Relaxed structures from a DFT study of SiF2 adsorbed on Co/Si-terminated CoSi(100)

They can include metastable forms and reference structures, such as a clean host or a free molecule. Learned potentials proposed many of the starting structures, and made any amorphous part.

A slab (Co48F2Si49), relaxed in rev-vdW-DF2 with the first 48 atoms held:
99
Lattice="12.4992 0 0 -3.1248 9.3744 0 0 0 25" pbc="T T F"
Co 0 2.219 6
Co 6.25 2.219 6
Co 3.125 5.344 6
Co 9.374 5.344 6
Co 0 8.469 6
Co 6.25 8.469 6
Si 0.983 0 6.055
Si 7.232 0 6.055
Si 4.107 3.125 6.055
Si 10.357 3.125 6.055
Si 0.983 6.25 6.055
Si 7.232 6.25 6.055
Si 4.687 0.58 6.874
Si 10.937 0.58 6.874
Co 2.468 1.562 6.929
Co 8.718 1.562 6.929
Si 1.562 3.704 6.874
Si 7.812 3.704 6.874
Co -0.657 4.687 6.929
Co 5.593 4.687 6.929
Si -1.562 6.829 6.874
Si 4.687 6.829 6.874
Co 2.468 7.812 6.929
Co 8.718 7.812 6.929
Co 4.687 2.468 8.21
Co 10.937 2.468 8.21
Co 1.562 5.593 8.21
Co 7.812 5.593 8.21
Co -1.562 8.718 8.21
Co 4.687 8.718 8.21
Si 0.58 1.562 8.264
Si 6.829 1.562 8.264
Si 3.704 4.687 8.264
Si 9.954 4.687 8.264
Si 0.58 7.812 8.264
Si 6.829 7.812 8.264
Co 5.344 0 9.139
Co 11.594 0 9.139
Si 3.125 0.983 9.084
Si 9.374 0.983 9.084
Co 2.219 3.125 9.139
Co 8.469 3.125 9.139
Si 0 4.107 9.084
Si 6.25 4.107 9.084
Co -0.906 6.25 9.139
Co 5.344 6.25 9.139
Si 3.125 7.232 9.084
Si 9.374 7.232 9.084
Co 0.015 2.214 10.423
Co 6.257 2.213 10.42
Co 3.136 5.34 10.428
Co 9.39 5.342 10.421
Co 0.012 8.467 10.427
Co 6.262 8.477 10.432
Si 7.235 0.001 10.5
Si 4.107 3.121 10.494
Si 10.358 3.13 10.491
Si 0.982 6.249 10.493
Si 7.235 6.25 10.486
Si -2.139 9.373 10.494
Si 4.694 0.571 11.304
Si 10.954 0.565 11.302
Co 2.489 1.537 11.315
Si 1.566 3.693 11.306
Si 7.821 3.704 11.29
Co -0.641 4.663 11.309
Co 5.606 4.663 11.303
Si -1.555 6.818 11.305
Si 4.693 6.819 11.307
Co 2.486 7.786 11.313
Co 8.736 7.782 11.311
Co 8.723 1.558 11.353
Co 4.741 2.496 12.622
Co 10.985 2.48 12.592
Co 1.604 5.613 12.61
Co 7.853 5.595 12.597
Co -1.518 8.738 12.612
Co 4.738 8.732 12.622
Si 0.606 1.544 12.844
Si 6.849 1.532 12.833
Si 3.725 4.672 12.837
Si 0.607 7.795 12.847
Si 6.868 7.773 12.844
Si 9.983 4.659 12.867
Co 2.209 3.072 13.412
Co -0.918 6.197 13.409
Co 5.342 6.184 13.42
Co 2.212 9.322 13.408
Co 8.466 9.314 13.411
Si 3.224 0.945 13.474
Si 9.49 0.911 13.487
Co 8.479 3.034 13.484
Si 0.089 4.07 13.473
Si 6.337 4.068 13.453
Si 3.22 7.192 13.475
Si 9.471 7.186 13.472
Si 8.655 2.766 15.555
F 9.89 3.1 16.523
F 7.592 2.155 16.59

A slab (Co48F2Si49), relaxed in rev-vdW-DF2 with the first 48 atoms held:
99
Lattice="12.4992 0 0 -3.1248 9.3744 0 0 0 25" pbc="T T F"
Co 0 2.219 6
Co 6.25 2.219 6
Co 3.125 5.344 6
Co 9.374 5.344 6
Co 0 8.469 6
Co 6.25 8.469 6
Si 0.983 0 6.055
Si 7.232 0 6.055
Si 4.107 3.125 6.055
Si 10.357 3.125 6.055
Si 0.983 6.25 6.055
Si 7.232 6.25 6.055
Si 4.687 0.58 6.874
Si 10.937 0.58 6.874
Co 2.468 1.562 6.929
Co 8.718 1.562 6.929
Si 1.562 3.704 6.874
Si 7.812 3.704 6.874
Co -0.657 4.687 6.929
Co 5.593 4.687 6.929
Si -1.562 6.829 6.874
Si 4.687 6.829 6.874
Co 2.468 7.812 6.929
Co 8.718 7.812 6.929
Co 4.687 2.468 8.21
Co 10.937 2.468 8.21
Co 1.562 5.593 8.21
Co 7.812 5.593 8.21
Co -1.562 8.718 8.21
Co 4.687 8.718 8.21
Si 0.58 1.562 8.264
Si 6.829 1.562 8.264
Si 3.704 4.687 8.264
Si 9.954 4.687 8.264
Si 0.58 7.812 8.264
Si 6.829 7.812 8.264
Co 5.344 0 9.139
Co 11.594 0 9.139
Si 3.125 0.983 9.084
Si 9.374 0.983 9.084
Co 2.219 3.125 9.139
Co 8.469 3.125 9.139
Si 0 4.107 9.084
Si 6.25 4.107 9.084
Co -0.906 6.25 9.139
Co 5.344 6.25 9.139
Si 3.125 7.232 9.084
Si 9.374 7.232 9.084
Co 0.007 2.212 10.418
Co 6.246 2.211 10.44
Co 3.135 5.341 10.419
Co 9.387 5.335 10.426
Co 0.015 8.477 10.432
Co 6.26 8.468 10.425
Si 0.98 0 10.492
Si 7.231 0.004 10.498
Si 4.107 3.114 10.515
Si 10.359 3.119 10.501
Si 7.232 6.246 10.492
Si 0.981 6.254 10.48
Si 4.7 0.589 11.313
Si 10.946 0.57 11.302
Co 8.737 1.536 11.314
Co 2.484 1.552 11.322
Si 1.563 3.693 11.292
Si 7.819 3.69 11.303
Co -0.635 4.65 11.322
Co 5.609 4.654 11.32
Si -1.555 6.803 11.305
Si 4.698 6.837 11.288
Co 2.484 7.792 11.302
Co 8.73 7.779 11.31
Co 11.005 2.485 12.625
Co 1.587 5.609 12.586
Co 7.864 5.611 12.608
Co -1.535 8.71 12.598
Co 4.732 8.747 12.621
Co 4.739 2.516 12.748
Si 3.696 4.735 12.74
Si 9.99 4.662 12.846
Si 0.611 7.771 12.832
Si 0.625 1.547 12.882
Si 6.867 1.535 12.864
Si 6.86 7.796 12.853
Si 3.158 0.862 13.431
Co 8.475 3.069 13.403
Co -0.903 6.176 13.421
Co 5.329 6.208 13.38
Co 2.182 9.329 13.414
Co 8.472 9.318 13.393
Si 9.482 0.944 13.473
Co 2.281 3.045 13.459
Si 0.136 4.057 13.506
Si 6.37 4.07 13.473
Si 3.211 7.201 13.46
Si 9.466 7.181 13.474
Si 3.824 2.986 15.002
F 4.275 4.295 15.849
F 4.232 1.848 16.08

A slab (Co48F2Si49), relaxed in rev-vdW-DF2 with the first 48 atoms held:
99
Lattice="12.4992 0 0 -3.1248 9.3744 0 0 0 25" pbc="T T F"
Co 0 2.219 6
Co 6.25 2.219 6
Co 3.125 5.344 6
Co 9.374 5.344 6
Co 0 8.469 6
Co 6.25 8.469 6
Si 0.983 0 6.055
Si 7.232 0 6.055
Si 4.107 3.125 6.055
Si 10.357 3.125 6.055
Si 0.983 6.25 6.055
Si 7.232 6.25 6.055
Si 4.687 0.58 6.874
Si 10.937 0.58 6.874
Co 2.468 1.562 6.929
Co 8.718 1.562 6.929
Si 1.562 3.704 6.874
Si 7.812 3.704 6.874
Co -0.657 4.687 6.929
Co 5.593 4.687 6.929
Si -1.562 6.829 6.874
Si 4.687 6.829 6.874
Co 2.468 7.812 6.929
Co 8.718 7.812 6.929
Co 4.687 2.468 8.21
Co 10.937 2.468 8.21
Co 1.562 5.593 8.21
Co 7.812 5.593 8.21
Co -1.562 8.718 8.21
Co 4.687 8.718 8.21
Si 0.58 1.562 8.264
Si 6.829 1.562 8.264
Si 3.704 4.687 8.264
Si 9.954 4.687 8.264
Si 0.58 7.812 8.264
Si 6.829 7.812 8.264
Co 5.344 0 9.139
Co 11.594 0 9.139
Si 3.125 0.983 9.084
Si 9.374 0.983 9.084
Co 2.219 3.125 9.139
Co 8.469 3.125 9.139
Si 0 4.107 9.084
Si 6.25 4.107 9.084
Co -0.906 6.25 9.139
Co 5.344 6.25 9.139
Si 3.125 7.232 9.084
Si 9.374 7.232 9.084
Co 0.008 2.212 10.42
Co 6.264 2.214 10.423
Co 3.14 5.342 10.421
Co 9.386 5.34 10.428
Co 0.012 8.477 10.432
Co 6.262 8.467 10.427
Si 0.985 0.001 10.5
Si 4.109 3.129 10.491
Si 10.356 3.121 10.494
Si 7.232 6.249 10.493
Si 0.986 6.25 10.486
Si 4.11 9.373 10.494
Si 4.704 0.565 11.302
Si 10.943 0.571 11.304
Co 8.739 1.537 11.315
Si 1.571 3.704 11.289
Si 7.816 3.693 11.306
Co -0.644 4.663 11.303
Co 5.609 4.663 11.308
Si -1.556 6.819 11.307
Si 4.694 6.818 11.305
Co 2.486 7.782 11.311
Co 8.735 7.785 11.313
Co 2.474 1.558 11.354
Co 4.735 2.48 12.592
Co 10.991 2.496 12.623
Co 1.604 5.595 12.597
Co 7.854 5.613 12.61
Co -1.512 8.731 12.622
Co 4.731 8.738 12.612
Si 0.599 1.532 12.834
Si 6.856 1.544 12.844
Si 9.974 4.672 12.836
Si 0.618 7.773 12.844
Si 6.857 7.795 12.847
Si 3.734 4.66 12.866
Co 8.458 3.072 13.413
Co -0.908 6.183 13.42
Co 5.331 6.197 13.409
Co 2.217 9.314 13.411
Co 8.461 9.322 13.407
Si 3.241 0.911 13.487
Si 9.473 0.945 13.474
Co 2.23 3.035 13.483
Si 0.088 4.068 13.453
Si 6.339 4.07 13.473
Si 3.222 7.186 13.472
Si 9.47 7.192 13.475
Si 2.421 2.768 15.553
F 3.664 3.108 16.509
F 1.371 2.151 16.597

A slab (Co48F2Si49), relaxed in rev-vdW-DF2 with the first 48 atoms held:
99
Lattice="12.4992 0 0 -3.1248 9.3744 0 0 0 25" pbc="T T F"
Co 0 2.219 6
Co 6.25 2.219 6
Co 3.125 5.344 6
Co 9.374 5.344 6
Co 0 8.469 6
Co 6.25 8.469 6
Si 0.983 0 6.055
Si 7.232 0 6.055
Si 4.107 3.125 6.055
Si 10.357 3.125 6.055
Si 0.983 6.25 6.055
Si 7.232 6.25 6.055
Si 4.687 0.58 6.874
Si 10.937 0.58 6.874
Co 2.468 1.562 6.929
Co 8.718 1.562 6.929
Si 1.562 3.704 6.874
Si 7.812 3.704 6.874
Co -0.657 4.687 6.929
Co 5.593 4.687 6.929
Si -1.562 6.829 6.874
Si 4.687 6.829 6.874
Co 2.468 7.812 6.929
Co 8.718 7.812 6.929
Co 4.687 2.468 8.21
Co 10.937 2.468 8.21
Co 1.562 5.593 8.21
Co 7.812 5.593 8.21
Co -1.562 8.718 8.21
Co 4.687 8.718 8.21
Si 0.58 1.562 8.264
Si 6.829 1.562 8.264
Si 3.704 4.687 8.264
Si 9.954 4.687 8.264
Si 0.58 7.812 8.264
Si 6.829 7.812 8.264
Co 5.344 0 9.139
Co 11.594 0 9.139
Si 3.125 0.983 9.084
Si 9.374 0.983 9.084
Co 2.219 3.125 9.139
Co 8.469 3.125 9.139
Si 0 4.107 9.084
Si 6.25 4.107 9.084
Co -0.906 6.25 9.139
Co 5.344 6.25 9.139
Si 3.125 7.232 9.084
Si 9.374 7.232 9.084
Co 0.012 2.228 10.432
Co 6.262 2.217 10.427
Co 3.14 5.339 10.423
Co 9.382 5.337 10.42
Co 0.015 8.467 10.421
Co 6.261 8.465 10.428
Si 0.986 0.001 10.486
Si 7.232 -0.001 10.493
Si 4.11 3.124 10.494
Si 10.359 3.126 10.5
Si 7.231 6.245 10.494
Si 0.984 6.254 10.491
Si 4.694 0.569 11.305
Si 10.943 0.569 11.307
Co 2.486 1.532 11.311
Co 8.735 1.536 11.313
Si 1.579 3.69 11.302
Si 7.819 3.696 11.304
Co 5.614 4.662 11.315
Si -1.554 6.829 11.289
Si 4.691 6.818 11.306
Co 2.484 7.788 11.308
Co 8.731 7.787 11.303
Co -0.651 4.683 11.354
Co 4.731 2.489 12.612
Co 10.987 2.482 12.622
Co 1.611 5.605 12.592
Co 7.866 5.621 12.623
Co -1.521 8.72 12.597
Co 4.729 8.738 12.61
Si 0.618 1.523 12.844
Si 6.857 1.546 12.848
Si 3.731 4.669 12.844
Si 9.974 4.657 12.834
Si 6.849 7.797 12.836
Si 0.609 7.785 12.866
Co 2.217 3.065 13.411
Co 8.461 3.072 13.408
Co 5.333 6.197 13.413
Co 2.206 9.322 13.409
Co 8.467 9.308 13.42
Si 3.221 0.936 13.472
Si 9.47 0.943 13.475
Si 0.116 4.037 13.487
Si 6.348 4.07 13.474
Co -0.895 6.16 13.482
Si 3.214 7.195 13.473
Si 9.462 7.193 13.453
Si -0.695 5.903 15.552
F 0.555 6.244 16.498
F -1.741 5.299 16.609
